Relaxed structures: R-3m NaYS2(0001) on F-43m AlAs(111)A

4 cells of NaYS2(0001) on 4 of AlAs(111)A, with [11-20] along [10-1]; the film is strained by +1.2% and +1.2% in the plane and −0.9% along its normal. The learned potential PET-MAD placed the film on the substrate, for up to three pairs of terminations. DFT then relaxed up to 6 Å on each side of the interface, with the rest of the substrate held and the rest of the film rigid, and the same atoms of each slab alone.

The interface (28 Al, 28 As, 12 Na, 24 S and 12 Y atoms), relaxed in r2SCAN+rVV10:
104
Lattice="8.0146 0 0 4.0073 6.9409 0 0 0 56" pbc="T T F"
Al 8.012 4.636 7.434
As 4.006 2.316 8.198
As 8.014 2.434 8.431
As 6.104 5.73 8.434
As 9.919 5.732 8.432
Al 8.009 0.007 8.935
Al 4.006 0.179 9.32
Al 2.153 3.388 9.317
Al 5.858 3.384 9.317
As 0 0 11.513
As 4.008 0.005 11.745
As 2.009 3.467 11.743
As 6.006 3.466 11.743
Al 2.004 1.157 12.492
Al 6.011 1.157 12.492
Al 4.007 4.627 12.492
Al 8.015 4.627 12.492
As 2.004 1.157 14.946
As 6.011 1.157 14.946
As 4.007 4.627 14.946
As 8.015 4.627 14.946
Al 4.007 2.314 15.764
Al 8.015 2.314 15.764
Al 6.011 5.784 15.764
Al 10.018 5.784 15.764
As 4.007 2.314 18.218
As 8.015 2.314 18.218
As 6.011 5.784 18.218
As 10.018 5.784 18.218
Al 0 0 19.036
Al 4.007 0 19.036
Al 2.004 3.47 19.036
Al 6.011 3.47 19.036
As 0 0 21.49
As 4.007 0 21.49
As 2.004 3.47 21.49
As 6.011 3.47 21.49
Al 2.004 1.157 22.308
Al 6.011 1.157 22.308
Al 4.007 4.627 22.308
Al 8.015 4.627 22.308
As 4.011 4.605 24.744
As 8.021 4.618 24.747
As 1.997 1.156 24.77
As 6.026 1.156 24.77
Al 4.013 2.303 25.58
Al 8.019 2.325 25.638
Al 6.009 5.768 25.56
Al 10.033 5.769 25.566
As 5.763 5.882 27.989
As 10.291 5.888 27.994
As 4.013 2.272 28.084
As 8.018 2.295 28.084
Al 8.026 6.65 28.203
Al 6.09 3.625 28.665
Al 9.954 3.625 28.661
Na 1.794 0.938 29.849
Na 6.232 0.941 29.856
S 1.987 3.405 31.179
S 6.044 3.406 31.178
S 8.022 6.839 31.251
S 4.016 6.824 31.463
Y 4.015 2.237 32.689
Y 8.023 2.229 32.782
Y 6.031 5.691 32.771
Y 10.017 5.69 32.771
S 2.043 1.099 34.232
S 5.989 1.099 34.232
S 4.017 4.504 34.241
S 8.024 4.53 34.271
Na 2.013 3.385 36.012
Na 6.02 3.385 36.012
Na 4.016 6.856 36.012
Na 8.024 6.856 36.012
S 4.016 2.227 37.765
S 8.024 2.227 37.765
S 6.02 5.698 37.765
S 10.027 5.698 37.765
Y 2.014 1.072 39.26
Y 6.021 1.072 39.26
Y 4.018 4.543 39.26
Y 8.025 4.543 39.26
S 2.013 3.386 40.755
S 6.02 3.386 40.755
S 4.017 6.856 40.755
S 8.024 6.856 40.755
Na 4.016 2.229 42.508
Na 8.024 2.229 42.508
Na 6.02 5.699 42.508
Na 10.027 5.699 42.508
S 2.012 1.101 44.277
S 6.02 1.101 44.277
S 4.016 4.514 44.278
S 8.023 4.514 44.278
Y 4.016 6.83 45.728
Y 8.023 6.83 45.728
Y 2.012 3.41 45.805
Y 6.02 3.41 45.805
S 6.021 5.718 47.226
S 10.028 5.718 47.226
S 4.016 2.205 47.297
S 8.023 2.205 47.297
Na 2.013 1.037 48.626
Na 6.02 1.037 48.626

The strained slab of R-3m NaYS2(0001) alone (12 Na, 24 S and 12 Y atoms), relaxed in r2SCAN+rVV10:
48
Lattice="8.0146 0 0 4.0073 6.9409 0 0 0 32" pbc="T T F"
Na 2.01 1.091 6.639
Na 6.017 1.091 6.639
S 2.009 3.352 8.029
S 6.016 3.351 8.029
S 4.013 6.858 7.96
S 8.021 6.858 7.96
Y 4.014 2.236 9.525
Y 8.021 2.236 9.525
Y 6.018 5.652 9.457
Y 10.025 5.652 9.457
S 2.01 1.027 10.987
S 6.018 1.027 10.987
S 4.015 4.552 10.983
S 8.022 4.552 10.983
Na 2.01 3.368 12.75
Na 6.018 3.368 12.75
Na 4.014 6.838 12.75
Na 8.021 6.838 12.75
S 4.014 2.21 14.502
S 8.021 2.21 14.502
S 6.018 5.68 14.502
S 10.025 5.68 14.502
Y 2.012 1.054 15.998
Y 6.019 1.054 15.998
Y 4.015 4.525 15.998
Y 8.023 4.525 15.998
S 2.011 3.368 17.493
S 6.018 3.368 17.493
S 4.014 6.838 17.493
S 8.022 6.838 17.493
Na 4.014 2.211 19.245
Na 8.021 2.211 19.245
Na 6.018 5.682 19.245
Na 10.025 5.682 19.245
S 2.01 1.083 21.015
S 6.017 1.083 21.015
S 4.013 4.496 21.015
S 8.021 4.496 21.015
Y 2.01 3.392 22.542
Y 6.017 3.392 22.542
Y 4.014 6.813 22.465
Y 8.021 6.813 22.465
S 4.013 2.187 24.034
S 8.021 2.187 24.034
S 6.019 5.701 23.963
S 10.026 5.701 23.963
Na 2.01 1.02 25.363
Na 6.018 1.02 25.363

The interface (28 Al, 28 As, 12 Na, 24 S and 12 Y atoms), relaxed in r2SCAN+rVV10:
104
Lattice="8.0146 0 0 4.0073 6.9409 0 0 0 57.6" pbc="T T F"
As 4.052 2.343 6.955
As 7.966 2.342 6.956
As 6.01 5.733 6.955
Al 0.438 0.255 8.033
Al 3.571 0.254 8.033
Al 2.001 2.975 8.03
Al 6.008 3.475 8.004
As 10.016 3.497 10.435
As 8.032 6.933 10.439
As 12.004 6.933 10.439
As 6.01 3.473 10.466
Al 2.002 1.162 11.26
Al 6.01 1.178 11.254
Al 4.021 4.622 11.255
Al 7.997 4.621 11.255
As 2.004 1.157 13.717
As 6.011 1.157 13.717
As 4.007 4.627 13.717
As 8.015 4.627 13.717
Al 4.007 2.314 14.535
Al 8.015 2.314 14.535
Al 6.011 5.784 14.535
Al 10.018 5.784 14.535
As 4.007 2.314 16.989
As 8.015 2.314 16.989
As 6.011 5.784 16.989
As 10.018 5.784 16.989
Al 0 0 17.807
Al 4.007 0 17.807
Al 2.004 3.47 17.807
Al 6.011 3.47 17.807
As 0 0 20.261
As 4.007 0 20.261
As 2.004 3.47 20.261
As 6.011 3.47 20.261
Al 2.004 1.157 21.079
Al 6.011 1.157 21.079
Al 4.007 4.627 21.079
Al 8.015 4.627 21.079
As 2.004 1.157 23.533
As 6.011 1.157 23.533
As 4.007 4.627 23.533
As 8.015 4.627 23.533
Al 4.018 2.319 24.272
Al 8.008 2.319 24.28
Al 6.013 5.775 24.276
Al 10.02 5.785 24.579
As 3.979 2.297 26.699
As 8.041 2.307 26.715
As 6.019 5.787 26.709
Al 6.007 3.453 26.931
As 10.031 5.79 27.332
Al 0.252 0.13 27.826
Al 3.781 0.122 27.822
Al 2.009 3.22 27.843
As 2.018 1.17 29.389
Na 3.955 1.287 31.861
Na 8.126 1.288 31.863
S 6.041 2.451 33.21
S 2.034 2.481 33.301
S 4.048 5.969 33.304
S 8.037 5.969 33.303
Y 4.042 3.666 34.733
Y 8.04 3.666 34.733
Y 2.034 0.149 34.807
Y 6.041 0.144 34.776
S 4.047 1.347 36.269
S 8.035 1.347 36.268
S 6.04 4.771 36.27
S 10.047 4.777 36.261
Na 2.033 2.481 38.017
Na 6.04 2.481 38.017
Na 4.036 5.952 38.017
Na 8.044 5.952 38.017
S 2.033 0.169 39.77
S 6.04 0.169 39.77
S 4.037 3.64 39.77
S 8.044 3.64 39.77
Y 4.037 1.324 41.265
Y 8.045 1.324 41.265
Y 6.041 4.795 41.265
Y 10.049 4.795 41.265
S 2.033 2.481 42.76
S 6.04 2.481 42.76
S 4.037 5.952 42.76
S 8.044 5.952 42.76
Na 2.033 0.168 44.513
Na 6.04 0.168 44.513
Na 4.036 3.638 44.513
Na 8.044 3.638 44.513
S 4.036 1.296 46.282
S 8.043 1.296 46.282
S 6.039 4.824 46.283
S 10.047 4.824 46.283
Y 2.032 2.507 47.733
Y 6.04 2.507 47.733
Y 4.036 5.927 47.81
Y 8.043 5.927 47.81
S 4.037 3.619 49.231
S 8.045 3.619 49.231
S 2.032 0.192 49.302
S 6.04 0.192 49.302
Na 4.036 1.359 50.631
Na 8.044 1.359 50.631
